Relaxed point defects in Na4TeO5 (P-1)

Each is one defect in a periodic cell, named by the atoms that it adds and removes. Nearby atoms may have rearranged, and its site needn't be the most stable one. Unless it was free, the lattice is the bulk crystal's, which may come from another functional.

O in place of one Na atom (Na39O51Te10, charge -1), loosely relaxed in r2SCAN+rVV10:
100
Lattice="7.4498 6.4339 5.0915 3.4967 -3.1833 10.467 8.4522 -7.9562 -0.2032" pbc="T T T"
Na 2.329 -1.034 0.919
O 7.946 -5.146 1.399
Na 4.255 -3.718 1.409
O 9.587 -7.254 1.769
Na 3.22 1.485 2.261
Na 5.06 -0.737 2.534
Na 7.024 -3.337 2.845
O 3.568 -2.341 3.012
O 9.012 -2.162 2.97
O 2.621 -1.207 3.048
O 10.666 -4.308 3.379
Na 8.832 -5.926 3.469
O 5.073 -4.292 3.57
Na 6.067 2.148 3.585
Na 7.816 -0.44 3.971
O 9.866 0.671 4.01
O 4.403 0.729 4.173
O 11.35 -1.686 4.401
Te 9.794 -3.039 4.493
Te 6.978 5.014 4.528
O 13.846 -3.929 4.606
O 5.79 -1.683 4.563
Te 4.248 -3.034 4.749
O 8.181 -3.998 4.781
Na 11.369 -5.809 4.97
Na 6.069 -5.55 5.13
Na 8.75 2.407 5.116
O 12.282 0.859 5.261
O 9.364 -7.07 5.405
O 14.736 -1.364 5.476
O 6.717 0.9 5.484
Te 10.68 -0.105 5.568
O 9.125 -1.453 5.664
Te 5.096 -0.074 5.722
O 3.567 -1.462 5.806
O 10.589 -3.813 6.056
Na 12.66 -2.706 6.098
O 7.773 4.247 6.081
O 5.041 -3.829 6.277
Na 7.075 -2.649 6.285
O 12.591 -6.797 6.625
Na 8.75 -5.231 6.647
O 9.819 1.166 6.688
Na 5.976 2.799 6.688
Na 10.626 -7.869 7.148
O 11.472 -0.961 7.098
Na 13.503 0.157 7.135
O 5.852 -0.937 7.266
Na 7.828 0.302 7.41
Na 15.528 -2.307 7.573
Na 9.707 -2.338 7.689
Na 4.049 -2.348 7.814
Na 11.592 -4.914 7.98
O 13.571 -3.715 8.133
Na 5.929 -4.947 8.174
O 7.921 -3.728 8.266
Na 8.789 3.374 8.281
Na 13.394 -7.403 8.64
O 9.602 -5.838 8.663
Na 10.615 0.585 8.745
O 6.819 2.141 8.758
Na 12.394 -1.989 9.125
O 11.543 -8.854 9.171
Na 6.718 -2.01 9.244
O 14.457 -0.905 9.165
O 8.783 -0.896 9.314
O 15.869 -3.263 9.616
Te 14.344 -4.572 9.671
O 10.267 -3.243 9.706
Te 8.71 -4.593 9.793
O 4.569 -3.248 9.774
O 12.739 -5.558 9.941
O 7.121 -5.582 10.072
O 10.07 2.474 10.061
Na 10.608 -7.051 10.24
Na 7.579 0.745 10.412
O 11.176 -0.694 10.59
Te 12.335 -9.605 10.744
Te 15.259 -1.664 10.738
O 5.505 -0.693 10.654
O 13.653 -3.005 10.848
O 8.027 -3.02 10.948
Te 9.581 -1.677 10.878
O 15.131 -5.367 11.238
Na 17.229 -4.231 11.23
O 9.519 -5.359 11.354
Na 11.568 -4.251 11.414
Na 13.351 -6.828 11.804
O 14.339 -0.417 11.864
Na 10.551 1.165 11.867
O 8.662 -0.445 12.005
O 16.035 -2.533 12.27
O 10.374 -2.538 12.4
Na 12.377 -1.379 12.484
Na 14.268 -3.936 12.85
Na 16.149 -6.549 13.19
O 9.698 2.665 13.444
Na 15.188 -1.044 13.899
O 11.388 0.55 13.895
Na 16.949 -3.58 14.236

O in place of one Na atom (Na39O51Te10, charge -3), loosely relaxed in r2SCAN+rVV10:
100
Lattice="7.4498 6.4339 5.0915 3.4967 -3.1833 10.467 8.4522 -7.9562 -0.2032" pbc="T T T"
Na 2.381 -1.266 0.91
O 8.001 -4.974 1.464
Na 4.288 -3.729 1.456
Na 3.243 1.574 2.228
O 9.582 -6.98 2.296
Na 5.037 -0.761 2.518
O 1.954 -0.239 2.748
Na 7.006 -3.297 2.877
O 3.567 -2.315 3.04
O 9.025 -2.127 2.992
O 10.672 -4.262 3.408
O 5.118 -4.403 3.556
Na 6.067 2.072 3.564
Na 8.614 -5.743 3.654
Na 7.822 -0.456 3.981
O 9.904 0.652 4.015
O 4.416 0.663 4.141
O 11.367 -1.689 4.413
Te 9.807 -3.011 4.519
Te 6.998 4.91 4.515
Te 4.217 -3.069 4.62
O 5.804 -1.713 4.552
O 5.415 3.852 4.744
O 8.176 -3.91 4.835
Na 11.292 -5.94 4.866
Na 8.692 2.3 5.124
O 12.323 0.841 5.267
O 9.318 -7.021 5.467
O 14.599 -1.691 5.459
O 6.731 0.837 5.488
Te 10.724 -0.115 5.576
O 9.153 -1.439 5.681
Te 5.09 -0.114 5.704
O 3.578 -1.48 5.786
Na 12.698 -2.791 6.031
O 10.588 -3.816 6.076
O 7.796 4.108 6.098
O 4.984 -3.828 6.21
Na 6.996 -2.683 6.303
O 12.608 -6.794 6.58
Na 8.703 -5.201 6.662
O 9.844 1.135 6.685
Na 6.002 2.765 6.666
Na 10.64 -7.861 7.142
O 11.504 -0.988 7.1
Na 13.585 0.117 7.093
O 5.846 -0.954 7.273
Na 7.826 0.319 7.438
Na 15.533 -2.242 7.517
Na 9.704 -2.342 7.682
Na 4.025 -2.397 7.845
Na 11.636 -4.958 7.905
O 13.588 -3.721 8.131
Na 5.878 -4.993 8.219
O 7.916 -3.731 8.273
Na 8.826 3.681 8.282
Na 13.427 -7.383 8.617
O 9.647 -5.81 8.632
Na 10.611 0.581 8.73
O 6.846 2.159 8.757
O 11.554 -8.65 9.082
Na 12.389 -2.02 9.087
O 14.404 -0.904 9.215
Na 6.657 -2.055 9.288
O 8.793 -0.911 9.3
O 4.667 -3.649 9.599
O 15.862 -3.231 9.62
Te 14.356 -4.571 9.665
O 10.287 -3.231 9.689
Te 8.736 -4.605 9.774
O 12.752 -5.545 9.939
O 10.03 2.449 10.007
O 7.201 -5.656 10.05
Na 10.704 -6.953 10.227
Na 13.248 0.727 10.304
Na 7.613 0.768 10.41
O 11.203 -0.702 10.572
O 5.656 -0.52 10.729
Te 12.413 -9.427 10.753
Te 15.243 -1.65 10.766
O 8.054 -3.037 10.925
O 13.656 -3.013 10.855
Te 9.604 -1.677 10.863
O 15.158 -5.339 11.234
Na 17.263 -4.248 11.247
O 9.561 -5.337 11.338
Na 11.604 -4.238 11.41
Na 13.388 -6.754 11.85
O 14.308 -0.434 11.911
Na 10.554 1.176 11.864
O 8.687 -0.459 11.982
O 16.039 -2.542 12.268
O 10.382 -2.567 12.372
Na 12.343 -1.368 12.554
Na 14.306 -3.936 12.865
Na 16.184 -6.572 13.218
O 9.681 2.598 13.411
Na 15.243 -1.076 13.907
O 11.336 0.348 13.856
Na 17.081 -3.609 14.29

O in place of one Na atom (Na39O51Te10, charge +2, atomic moments summing to 0.9 μB), loosely relaxed in r2SCAN+rVV10:
100
Lattice="7.4498 6.4339 5.0915 3.4967 -3.1833 10.467 8.4522 -7.9562 -0.2032" pbc="T T T"
Na 2.398 -1.11 1.093
O 7.983 -5.246 1.442
Na 4.205 -3.696 1.465
O 9.602 -7.402 1.847
O 3.521 1.2 2.064
Na 5.281 -0.88 2.49
Na 7.116 -3.467 2.818
O 8.959 -2.123 2.995
O 3.427 -2.124 3.113
O 4.025 0.948 3.271
O 10.656 -4.196 3.403
Na 8.921 -5.878 3.471
O 5.086 -4.278 3.489
Na 6.103 2.19 3.551
Na 2.119 -0.434 4.015
Na 7.866 -0.388 3.979
O 9.873 0.698 4.029
O 11.322 -1.637 4.439
Te 9.767 -2.982 4.522
Te 4.169 -3.065 4.593
O 5.739 -1.617 4.59
Te 7 4.961 4.555
O 13.855 -3.989 4.65
Na 11.768 -5.433 4.848
O 8.177 -3.998 4.797
Na 6.117 -5.518 5.097
Na 9.007 2.551 5.051
O 9.437 -7.181 5.324
O 12.275 0.887 5.298
O 6.498 0.838 5.356
O 14.771 -1.414 5.508
Te 10.672 -0.083 5.593
O 9.083 -1.414 5.714
O 3.526 -1.382 5.789
Te 5.149 -0.297 5.928
O 10.583 -3.775 6.085
Na 12.644 -2.65 6.078
O 7.811 4.192 6.119
O 4.989 -3.738 6.175
Na 7.092 -2.744 6.301
O 12.578 -6.866 6.461
Na 8.836 -5.302 6.543
O 9.784 1.204 6.709
Na 6.03 2.757 6.689
O 11.449 -0.933 7.131
Na 10.585 -7.857 7.203
Na 13.493 0.168 7.157
O 5.915 -1.04 7.428
Na 15.317 -2.362 7.533
Na 7.876 0.258 7.471
Na 9.711 -2.338 7.737
Na 3.982 -2.439 7.848
Na 11.616 -4.914 7.92
Na 5.936 -4.964 8.145
O 13.572 -3.761 8.106
Na 8.759 3.1 8.157
O 7.933 -3.796 8.31
O 9.676 -5.971 8.583
Na 13.329 -7.423 8.704
Na 10.633 0.551 8.745
O 6.764 2.04 8.747
Na 12.452 -1.985 9.085
O 14.485 -0.913 9.148
O 11.558 -8.932 9.204
Na 6.713 -2.101 9.375
O 8.751 -0.946 9.394
O 15.921 -3.297 9.542
Te 14.336 -4.614 9.649
Te 8.77 -4.789 9.689
O 4.61 -3.308 9.838
O 12.704 -5.562 9.918
O 10.046 -3.271 9.86
O 10.025 2.458 10
O 7.127 -5.617 10.077
Na 10.62 -7.171 10.275
O 11.274 -0.716 10.544
Na 7.42 0.621 10.494
Te 15.271 -1.697 10.708
O 5.48 -0.733 10.675
Te 12.371 -9.683 10.785
O 13.684 -3.019 10.805
Te 9.641 -1.518 10.97
O 15.103 -5.392 11.211
O 9.511 -5.437 11.31
Na 17.148 -4.362 11.27
Na 11.592 -4.259 11.424
O 7.756 -2.687 11.464
Na 13.356 -6.857 11.83
O 14.412 -0.406 11.837
Na 10.659 1.254 11.858
O 8.905 -0.171 12.014
O 16.04 -2.574 12.232
O 10.389 -2.494 12.428
Na 12.459 -1.398 12.472
Na 14.266 -3.971 12.847
Na 16.174 -6.603 13.155
O 9.704 2.625 13.501
Na 15.204 -1.153 13.856
O 11.427 0.534 13.911
Na 16.937 -3.621 14.28

O in place of one Te atom (Na40O51Te9, charge -2, atomic moments summing to 1.6 μB), loosely relaxed in r2SCAN+rVV10:
100
Lattice="7.4498 6.4339 5.0915 3.4967 -3.1833 10.467 8.4522 -7.9562 -0.2032" pbc="T T T"
Na 2.293 -1.074 0.998
O 8.246 -5.031 1.422
Na 4.219 -3.674 1.473
Na 3.171 1.814 2.17
O 9.932 -7.523 2.268
Na 5.057 -0.764 2.525
Na 6.965 -3.237 2.919
O 8.992 -2.115 2.989
O 3.359 -2.187 3.136
Na 8.896 -5.882 3.441
O 10.686 -4.235 3.393
O 5.026 -4.287 3.518
Na 6.046 2.069 3.559
Na 7.826 -0.403 3.97
O 9.899 0.67 4.019
Na 2.203 -0.505 4.24
O 4.245 0.619 4.181
O 11.331 -1.677 4.409
Te 9.777 -3.001 4.51
O 13.838 -4.121 4.57
O 5.707 -1.707 4.567
Te 6.995 4.956 4.556
Te 4.129 -3.052 4.654
O 8.167 -3.972 4.78
Na 11.846 -5.421 4.939
Na 6.041 -5.527 5.076
Na 8.836 2.424 5.064
O 9.359 -7.085 5.337
O 12.307 0.867 5.279
O 14.586 -1.704 5.476
O 6.652 0.813 5.458
Te 10.71 -0.101 5.579
O 9.113 -1.436 5.68
O 3.477 -1.486 5.841
Te 5.037 -0.124 5.753
Na 12.683 -2.75 6.041
O 10.569 -3.797 6.069
O 7.809 4.093 6.137
O 4.934 -3.832 6.195
Na 6.968 -2.715 6.32
O 12.601 -6.779 6.621
Na 8.742 -5.231 6.623
O 9.807 1.149 6.701
Na 6.035 2.747 6.672
Na 13.785 -0.039 6.84
Na 10.538 -7.675 7.13
O 11.491 -0.977 7.093
O 5.798 -0.985 7.287
Na 15.449 -2.305 7.443
Na 7.811 0.181 7.385
Na 9.666 -2.352 7.688
Na 3.971 -2.379 7.943
Na 11.601 -4.928 8.004
O 13.589 -3.734 8.11
Na 8.78 3.159 8.067
Na 5.826 -4.969 8.243
O 7.875 -3.755 8.281
Na 13.36 -7.468 8.717
O 9.602 -5.846 8.656
Na 10.677 0.535 8.717
O 6.822 2.102 8.75
O 11.399 -8.614 8.839
Na 12.399 -1.98 9.065
O 14.443 -0.892 9.122
O 8.734 -0.925 9.3
Na 6.446 -2.118 9.422
O 15.925 -3.236 9.549
Te 14.376 -4.572 9.635
O 4.635 -3.632 9.64
O 10.236 -3.26 9.692
Te 8.685 -4.626 9.787
O 12.767 -5.528 9.944
O 9.965 2.408 10.013
O 7.127 -5.64 10.095
Na 10.697 -7.071 10.258
Na 7.984 1.012 10.351
O 11.157 -0.729 10.558
O 13.808 -8.531 10.719
Te 15.227 -1.653 10.696
O 13.674 -2.997 10.8
Te 9.554 -1.691 10.858
O 12.526 -9.099 11.026
O 8.01 -3.05 10.954
O 15.179 -5.32 11.209
Na 17.251 -4.235 11.342
O 9.523 -5.37 11.352
Na 11.568 -4.238 11.38
Na 13.405 -6.668 11.842
O 14.324 -0.401 11.823
Na 10.585 1.162 11.894
O 8.648 -0.449 11.968
O 16.012 -2.497 12.221
O 10.347 -2.566 12.376
Na 12.318 -1.313 12.509
Na 14.302 -3.903 12.853
Na 16.18 -6.497 13.23
O 9.658 2.585 13.42
Na 15.228 -1.063 13.888
O 11.301 0.354 13.881
Na 17.153 -3.598 14.347

O in place of one Te atom (Na40O51Te9, charge -4, atomic moments summing to 1.7 μB), loosely relaxed in r2SCAN+rVV10:
100
Lattice="7.4498 6.4339 5.0915 3.4967 -3.1833 10.467 8.4522 -7.9562 -0.2032" pbc="T T T"
Na 2.245 -1.039 0.992
Na 4.273 -3.703 1.483
O 7.771 -4.77 1.769
Na 3.164 1.777 2.089
O 10.013 -7.539 2.241
Na 5.006 -0.767 2.518
Na 6.93 -3.229 2.97
O 8.988 -2.095 3.017
O 3.367 -2.21 3.156
Na 8.898 -5.936 3.268
O 10.657 -4.236 3.382
O 4.983 -4.307 3.559
Na 6.054 2.035 3.558
Na 7.818 -0.415 3.986
O 9.887 0.66 4.015
Na 2.228 -0.464 4.22
O 4.293 0.607 4.185
O 11.327 -1.691 4.412
Te 9.766 -3.007 4.51
Te 6.985 4.915 4.534
O 5.716 -1.713 4.586
Te 4.119 -3.056 4.685
O 5.368 3.797 4.746
Na 11.8 -5.462 4.895
O 8.155 -3.933 4.862
Na 6.205 -5.436 5.014
Na 8.899 2.448 5.053
O 9.338 -7.064 5.339
O 12.284 0.843 5.255
O 14.578 -1.755 5.459
O 6.681 0.802 5.481
Te 10.699 -0.119 5.577
O 9.114 -1.432 5.702
O 3.481 -1.483 5.849
Te 5.055 -0.127 5.761
Na 12.691 -2.767 6.042
O 10.583 -3.808 6.062
O 7.798 4.055 6.112
O 4.94 -3.838 6.219
Na 6.958 -2.694 6.355
O 12.63 -6.747 6.59
Na 8.763 -5.231 6.623
O 9.816 1.145 6.702
Na 6.026 2.749 6.672
Na 13.819 -0.013 6.809
Na 10.543 -7.681 7.112
O 11.49 -0.986 7.093
O 5.799 -0.981 7.301
Na 15.547 -2.243 7.404
Na 7.8 0.209 7.433
Na 9.682 -2.372 7.685
Na 11.607 -4.985 8.031
Na 3.914 -2.325 8.007
O 13.576 -3.746 8.117
Na 8.773 3.207 8.094
Na 5.816 -5.003 8.196
O 7.859 -3.757 8.27
Na 13.263 -7.499 8.716
O 9.575 -5.84 8.66
Na 10.682 0.531 8.733
O 6.84 2.129 8.741
O 11.359 -8.591 8.797
Na 12.412 -1.98 9.053
O 14.429 -0.91 9.12
O 8.798 -0.928 9.279
Na 6.401 -2.155 9.4
O 15.913 -3.238 9.55
Te 14.372 -4.582 9.646
O 4.628 -3.707 9.579
O 10.247 -3.279 9.68
Te 8.662 -4.622 9.787
O 12.773 -5.544 9.952
O 9.951 2.41 10.047
O 7.102 -5.651 10.083
Na 10.639 -7.206 10.297
Na 7.819 0.898 10.374
O 11.181 -0.76 10.562
O 13.159 -8.911 10.705
Te 15.219 -1.646 10.685
O 5.972 -0.348 10.697
O 13.656 -2.998 10.804
Te 9.572 -1.717 10.845
O 7.998 -3.035 10.929
O 15.171 -5.311 11.224
O 9.467 -5.351 11.351
Na 11.539 -4.323 11.401
Na 17.246 -4.234 11.367
Na 13.198 -6.867 11.82
O 14.318 -0.382 11.814
Na 10.582 1.136 11.884
O 8.708 -0.469 11.974
O 15.982 -2.497 12.207
O 10.354 -2.607 12.367
Na 12.333 -1.349 12.484
Na 14.293 -3.928 12.848
Na 16.147 -6.516 13.192
O 9.637 2.541 13.409
Na 15.257 -1.08 13.875
O 11.287 0.299 13.865
Na 17.236 -3.578 14.37

O in place of one Te atom (Na40O51Te9, charge -8, atomic moments summing to 1.7 μB), loosely relaxed in r2SCAN+rVV10:
100
Lattice="7.4498 6.4339 5.0915 3.4967 -3.1833 10.467 8.4522 -7.9562 -0.2032" pbc="T T T"
O 8.401 -5.56 0.968
Na 2.255 -1.079 1.03
Na 4.219 -3.616 1.473
O 7.671 -4.691 1.838
Na 3.098 1.827 2.056
O 9.968 -7.55 2.259
Na 4.997 -0.762 2.58
O 3.256 -2.23 2.938
O 8.942 -2.165 2.932
Na 6.857 -3.133 3.085
Na 8.878 -5.965 3.345
O 10.56 -4.423 3.331
O 4.972 -4.444 3.465
Na 6.073 2.033 3.566
O 9.851 0.92 3.84
Na 7.927 -0.402 4.083
O 11.355 -2.048 4.18
Na 2.332 -0.488 4.199
O 4.328 0.724 4.178
Te 9.74 -3.092 4.462
Te 6.954 4.948 4.525
Te 4.041 -3.218 4.632
O 5.926 -1.413 4.589
O 8.15 -4.159 4.723
O 5.367 3.814 4.728
Na 11.81 -5.457 4.897
Na 6.196 -5.495 5.002
Na 8.694 2.361 5.089
O 12.397 1.057 5.288
O 9.391 -7.089 5.357
O 14.518 -1.75 5.457
O 8.907 -1.793 5.645
Te 10.772 0.047 5.603
O 6.731 0.959 5.551
Te 5.098 -0.07 5.769
Na 12.592 -2.731 5.993
O 10.583 -3.924 6.054
O 3.464 -1.074 6.055
O 7.764 4.103 6.106
Na 6.903 -2.743 6.246
O 5.012 -4.117 6.291
O 12.744 -6.607 6.644
Na 8.762 -5.228 6.607
Na 6.014 2.809 6.689
O 9.83 1.315 6.767
Na 13.731 -0.007 6.899
Na 10.649 -7.654 7.112
O 11.667 -0.966 7.247
O 5.877 -0.943 7.323
Na 15.516 -2.25 7.407
Na 7.852 0.18 7.412
Na 9.769 -2.366 7.611
Na 11.648 -4.991 7.986
Na 3.967 -2.284 7.955
Na 8.797 3.099 8.015
O 13.612 -3.715 8.144
Na 5.807 -4.961 8.236
O 7.91 -3.73 8.267
O 9.602 -5.828 8.652
Na 10.702 0.453 8.713
O 6.857 2.16 8.736
Na 13.308 -7.53 8.77
O 11.347 -8.576 8.876
Na 12.453 -1.99 9.09
O 14.486 -0.94 9.13
O 8.866 -0.961 9.267
Na 6.476 -2.081 9.384
O 4.593 -3.636 9.626
O 15.948 -3.237 9.565
Te 14.397 -4.588 9.656
O 10.284 -3.287 9.682
Te 8.692 -4.601 9.773
O 12.778 -5.51 9.957
O 9.832 2.187 9.971
O 7.124 -5.595 10.053
Na 10.459 -7.221 10.304
Na 7.844 0.883 10.355
O 11.235 -0.78 10.583
Te 15.28 -1.66 10.707
O 6.067 -0.339 10.655
O 13.704 -2.998 10.811
O 8.053 -3.034 10.93
Te 9.616 -1.705 10.854
O 15.199 -5.284 11.231
O 9.496 -5.339 11.34
Na 17.314 -4.231 11.313
Na 11.571 -4.338 11.467
Na 13.292 -6.936 11.739
O 14.377 -0.39 11.798
Na 10.584 1.122 11.882
O 8.763 -0.465 11.98
O 16.035 -2.517 12.23
O 10.382 -2.609 12.362
Na 12.367 -1.299 12.511
Na 14.256 -3.92 12.911
Na 16.079 -6.529 13.203
O 9.622 2.578 13.39
Na 15.219 -1.035 13.854
O 11.274 0.353 13.879
Na 17.18 -3.562 14.363

O in place of one Te atom (Na40O51Te9, charge -1, atomic moments summing to 0.8 μB), loosely relaxed in r2SCAN+rVV10:
100
Lattice="7.4498 6.4339 5.0915 3.4967 -3.1833 10.467 8.4522 -7.9562 -0.2032" pbc="T T T"
O 9.258 -6.268 0.858
Na 2.323 -1.04 0.973
O 8.317 -5.291 1.429
Na 4.215 -3.673 1.467
O 9.75 -7.133 1.972
Na 3.315 1.85 2.327
Na 5.078 -0.761 2.52
Na 6.908 -3.133 3.002
O 8.986 -2.138 2.973
O 3.326 -2.155 3.114
O 10.678 -4.25 3.402
O 5.007 -4.263 3.506
Na 8.813 -5.806 3.584
Na 6.082 2.093 3.563
Na 7.833 -0.382 3.971
O 9.9 0.679 4.013
Na 2.156 -0.458 4.149
O 4.204 0.649 4.168
O 11.324 -1.675 4.4
Te 9.773 -2.997 4.511
O 13.859 -4.095 4.575
Te 4.1 -3.032 4.637
O 5.676 -1.685 4.554
Te 7.007 4.992 4.551
O 8.155 -3.957 4.792
Na 11.861 -5.386 4.988
Na 5.987 -5.539 5.086
Na 8.907 2.497 5.061
O 9.352 -7.111 5.307
O 12.311 0.874 5.278
O 6.616 0.823 5.441
O 14.589 -1.656 5.464
Te 10.706 -0.086 5.575
O 9.111 -1.429 5.666
Te 5.009 -0.115 5.738
O 3.44 -1.46 5.81
Na 12.681 -2.739 6.031
O 10.563 -3.787 6.07
O 4.91 -3.808 6.178
O 7.831 4.154 6.153
Na 6.955 -2.708 6.305
O 12.573 -6.796 6.639
Na 8.744 -5.234 6.639
O 9.802 1.162 6.694
Na 6.049 2.753 6.667
Na 13.716 -0.068 6.876
Na 10.511 -7.693 7.12
O 11.482 -0.973 7.084
O 5.777 -0.983 7.268
Na 7.8 0.182 7.345
Na 15.382 -2.314 7.443
Na 9.665 -2.352 7.685
Na 3.978 -2.391 7.892
Na 11.596 -4.942 8.023
Na 8.78 3.114 8.043
O 13.58 -3.76 8.116
Na 5.834 -4.942 8.243
O 7.896 -3.773 8.28
Na 13.398 -7.494 8.722
O 9.609 -5.878 8.674
Na 10.673 0.534 8.705
O 6.818 2.072 8.745
O 11.426 -8.628 8.844
Na 12.378 -2.002 9.07
O 14.431 -0.901 9.115
O 8.73 -0.933 9.298
Na 6.528 -2.135 9.358
O 15.914 -3.239 9.531
Te 14.372 -4.605 9.632
O 4.644 -3.578 9.639
O 10.244 -3.274 9.694
Te 8.699 -4.635 9.795
O 12.775 -5.587 9.956
O 9.948 2.417 9.993
O 7.129 -5.635 10.102
Na 10.693 -7.106 10.302
Na 8.05 1.035 10.336
O 11.16 -0.73 10.548
Te 15.213 -1.664 10.694
O 13.887 -8.743 10.814
O 13.674 -3.022 10.788
Te 9.561 -1.695 10.855
O 8.014 -3.056 10.963
O 15.184 -5.343 11.205
Na 17.246 -4.23 11.325
O 9.536 -5.389 11.364
Na 11.581 -4.244 11.385
Na 13.417 -6.737 11.838
O 14.324 -0.404 11.812
Na 10.584 1.17 11.895
O 8.679 -0.432 11.964
O 16.003 -2.509 12.214
O 10.355 -2.563 12.377
Na 12.318 -1.295 12.512
Na 14.289 -3.911 12.844
Na 16.184 -6.463 13.239
O 9.664 2.608 13.417
Na 15.218 -1.064 13.881
O 11.319 0.39 13.894
Na 17.107 -3.597 14.318

O in place of one Te atom (Na40O51Te9, charge -3, atomic moments summing to 0.9 μB), loosely relaxed in r2SCAN+rVV10:
100
Lattice="7.4498 6.4339 5.0915 3.4967 -3.1833 10.467 8.4522 -7.9562 -0.2032" pbc="T T T"
Na 2.256 -1.039 1.02
O 8.221 -4.973 1.456
Na 4.223 -3.676 1.476
Na 3.132 1.776 2.132
O 9.979 -7.555 2.29
Na 5.037 -0.767 2.523
Na 6.995 -3.3 2.874
O 8.99 -2.113 2.989
O 3.387 -2.209 3.142
Na 8.956 -5.942 3.391
O 10.688 -4.227 3.386
O 5.037 -4.301 3.524
Na 6.047 2.061 3.558
Na 7.82 -0.43 3.976
O 9.9 0.663 4.023
Na 2.238 -0.482 4.243
O 4.295 0.609 4.184
O 11.33 -1.683 4.414
Te 9.776 -3.007 4.506
O 13.833 -4.138 4.561
O 5.736 -1.718 4.573
Te 6.99 4.945 4.555
Te 4.151 -3.053 4.663
O 8.167 -3.974 4.781
Na 11.835 -5.445 4.91
Na 6.063 -5.518 5.075
Na 8.833 2.412 5.066
O 12.302 0.857 5.295
O 9.336 -7.067 5.354
O 14.571 -1.73 5.481
O 6.689 0.806 5.468
Te 10.709 -0.112 5.583
O 9.112 -1.446 5.684
O 3.505 -1.492 5.839
Te 5.065 -0.125 5.758
O 10.569 -3.804 6.066
Na 12.689 -2.761 6.051
O 7.803 4.07 6.123
O 4.948 -3.844 6.203
Na 6.967 -2.714 6.333
O 12.637 -6.752 6.594
Na 8.735 -5.223 6.62
O 9.811 1.142 6.706
Na 6.034 2.747 6.674
Na 13.828 -0.04 6.825
Na 10.542 -7.675 7.105
O 11.485 -0.986 7.102
O 5.809 -0.982 7.299
Na 15.53 -2.269 7.425
Na 7.801 0.2 7.412
Na 9.663 -2.356 7.689
Na 11.611 -4.973 7.991
Na 3.917 -2.316 7.999
O 13.583 -3.738 8.107
Na 8.779 3.21 8.087
Na 5.818 -4.963 8.241
O 7.859 -3.739 8.281
O 9.584 -5.812 8.649
Na 13.261 -7.498 8.72
Na 10.683 0.541 8.721
O 11.339 -8.583 8.795
O 6.828 2.11 8.752
Na 12.394 -1.984 9.057
O 14.428 -0.888 9.121
O 8.738 -0.911 9.299
Na 6.398 -2.112 9.437
Te 14.372 -4.57 9.636
O 4.626 -3.65 9.623
O 15.909 -3.238 9.551
O 10.236 -3.246 9.689
Te 8.673 -4.608 9.789
O 12.765 -5.521 9.947
O 9.978 2.411 10.026
O 7.12 -5.635 10.095
Na 10.691 -7.101 10.211
Na 7.966 1.011 10.356
O 11.15 -0.728 10.563
O 13.807 -8.496 10.712
Te 15.214 -1.642 10.693
O 13.655 -2.996 10.796
O 7.999 -3.04 10.948
Te 9.545 -1.695 10.854
O 12.513 -9.062 11.054
O 15.182 -5.314 11.214
O 9.516 -5.367 11.344
Na 11.556 -4.239 11.375
Na 17.27 -4.206 11.369
Na 13.399 -6.659 11.841
O 14.309 -0.392 11.827
Na 10.594 1.167 11.899
O 8.641 -0.451 11.967
O 15.978 -2.497 12.21
O 10.344 -2.566 12.373
Na 12.318 -1.317 12.509
Na 14.306 -3.903 12.856
Na 16.179 -6.508 13.224
O 9.647 2.562 13.422
Na 15.269 -1.072 13.889
O 11.294 0.338 13.877
Na 17.216 -3.57 14.363
